Relaxed point defects in InGaN2 (Pna21)

Each is one defect in a periodic cell, named by the atoms that it adds and removes. Nearby atoms may have rearranged, and its site needn't be the most stable one. Unless it was free, the lattice is the bulk crystal's, which may come from another functional.

One Ga vacancy (Ga15In16N32, net moment 3 μB), relaxed in r2SCAN:
63
Lattice="5.8017 6.7409 -5.4457 -5.8017 -6.7409 -5.4457 11.6035 26.9636 0" pbc="T T T"
N 3.272 9.375 -8.955
N 9.075 22.855 -8.954
N 6.169 14.211 -8.943
N 3.469 5.799 -8.751
N 0.369 0.728 -8.729
N 9.281 19.265 -8.748
Ga 2.462 4.229 -8.158
In 2.378 7.579 -8.179
In 5.286 9.255 -8.201
Ga 5.364 12.622 -8.165
Ga 8.249 17.708 -8.172
In 8.165 21.049 -8.192
In 11.074 22.745 -8.185
Ga 11.134 26.073 -8.164
N -3.268 -2.631 -6.227
N 2.538 4.121 -6.216
N 2.506 10.864 -6.225
N 5.439 12.75 -6.22
N 8.329 17.574 -6.228
N 11.216 26.228 -6.216
N 5.079 9.363 -6.082
N 8.386 21.168 -6.079
N -0.578 2.426 -6.026
N 2.301 7.697 -6.012
N 8.121 14.437 -6.014
N 5.235 15.902 -6.005
N 11.049 22.652 -6.016
N 13.941 27.923 -6.032
In -2.392 -0.822 -5.465
Ga 0.456 0.855 -5.486
In 0.535 4.199 -5.463
In 3.431 12.654 -5.47
Ga 9.151 15.999 -5.455
In 12.118 24.439 -5.46
Ga 14.96 29.496 -5.455
In 3.432 5.947 -5.442
Ga 0.433 7.582 -5.444
Ga 3.278 9.27 -5.43
In 6.349 10.948 -5.444
Ga 6.25 14.332 -5.444
In 6.337 17.699 -5.444
In 9.241 19.34 -5.441
Ga 9.183 22.787 -5.432
N 0.378 0.73 -3.53
N 3.249 9.376 -3.493
N 6.177 14.211 -3.498
N 9.097 22.882 -3.494
N 0.579 4.312 -3.295
N 3.466 5.783 -3.283
N 6.387 11.071 -3.284
N 6.376 17.787 -3.283
N 9.29 19.254 -3.28
N 12.184 24.545 -3.304
In 5.261 9.306 -2.766
In 8.217 21.061 -2.774
Ga 11.154 26.12 -2.76
Ga 2.449 4.206 -2.733
In 2.372 7.569 -2.73
Ga 5.351 12.637 -2.725
Ga 8.255 17.692 -2.724
In 11.098 22.765 -2.723
N 5.439 12.737 -0.779
N 11.153 26.102 -0.847
